Relaxed crystal structures

U2Mo2C3 (C2/m), relaxed in r2SCAN:
{"group": "C2/m", "cell": {"a": 11.887, "b": 3.228, "c": 5.709, "beta": 113.11}, "sites": [["U", "4i", 0.3946, 0, 0.1852], ["Mo", "4i", 0.1568, 0, 0.3353], ["C", "2a", 0, 0, 0], ["C", "4i", 0.2496, 0, 0.7493]]}

U2Mo2C3 (C2/m), relaxed in PBEsol:
{"group": "C2/m", "cell": {"a": 11.944, "b": 3.115, "c": 5.431, "beta": 114.1}, "sites": [["U", "4i", 0.4053, 0, 0.2187], ["Mo", "4i", 0.1573, 0, 0.328], ["C", "2a", 0, 0, 0], ["C", "4i", 0.2498, 0, 0.7663]]}

Pa2U2C3 (C2/m), relaxed in r2SCAN:
{"group": "C2/m", "cell": {"a": 11.748, "b": 3.493, "c": 6.028, "beta": 101.43}, "sites": [["Pa", "4i", 0.3765, 0, 0.1375], ["U", "4i", 0.1273, 0, 0.3712], ["C", "2a", 0, 0, 0], ["C", "4i", 0.2595, 0, 0.7565]]}

U2Mn2C3 (C2/m), relaxed in r2SCAN:
{"group": "C2/m", "cell": {"a": 11.639, "b": 3.118, "c": 5.239, "beta": 116.72}, "sites": [["U", "4i", 0.4098, 0, 0.2299], ["Mn", "4i", 0.1631, 0, 0.3255], ["C", "2a", 0, 0, 0], ["C", "4i", 0.2503, 0, 0.7489]]}

U2Re2C3 (C2/m), relaxed in r2SCAN:
{"group": "C2/m", "cell": {"a": 11.927, "b": 3.155, "c": 5.653, "beta": 113.88}, "sites": [["U", "4i", 0.396, 0, 0.1926], ["Re", "4i", 0.1545, 0, 0.333], ["C", "2a", 0, 0, 0], ["C", "4i", 0.249, 0, 0.7462]]}

U2Re2C3 (C2/m), no spin, relaxed in r2SCAN:
{"group": "C2/m", "cell": {"a": 12.14, "b": 3.076, "c": 5.46, "beta": 116.13}, "sites": [["U", "4i", 0.4098, 0, 0.239], ["Re", "4i", 0.1579, 0, 0.3224], ["C", "2a", 0, 0, 0], ["C", "4i", 0.2487, 0, 0.7621]]}

U2Fe2C3 (C2/m), relaxed in r2SCAN:
{"group": "C2/m", "cell": {"a": 11.38, "b": 3.28, "c": 5.224, "beta": 115.45}, "sites": [["U", "4i", 0.4056, 0, 0.2134], ["Fe", "4i", 0.1611, 0, 0.3384], ["C", "2a", 0, 0, 0], ["C", "4i", 0.2483, 0, 0.7427]]}

U2V2C3 (C2/m), relaxed in r2SCAN:
{"group": "C2/m", "cell": {"a": 11.822, "b": 3.141, "c": 5.326, "beta": 115.83}, "sites": [["U", "4i", 0.4069, 0, 0.2281], ["V", "4i", 0.1597, 0, 0.3259], ["C", "2a", 0, 0, 0], ["C", "4i", 0.2505, 0, 0.7536]]}

U2Cr2C3 (C2/m), relaxed in PBEsol:
{"group": "C2/m", "cell": {"a": 11.667, "b": 2.986, "c": 5.239, "beta": 116.63}, "sites": [["U", "4i", 0.4086, 0, 0.2303], ["Cr", "4i", 0.1617, 0, 0.3255], ["C", "2a", 0, 0, 0], ["C", "4i", 0.25, 0, 0.7504]]}
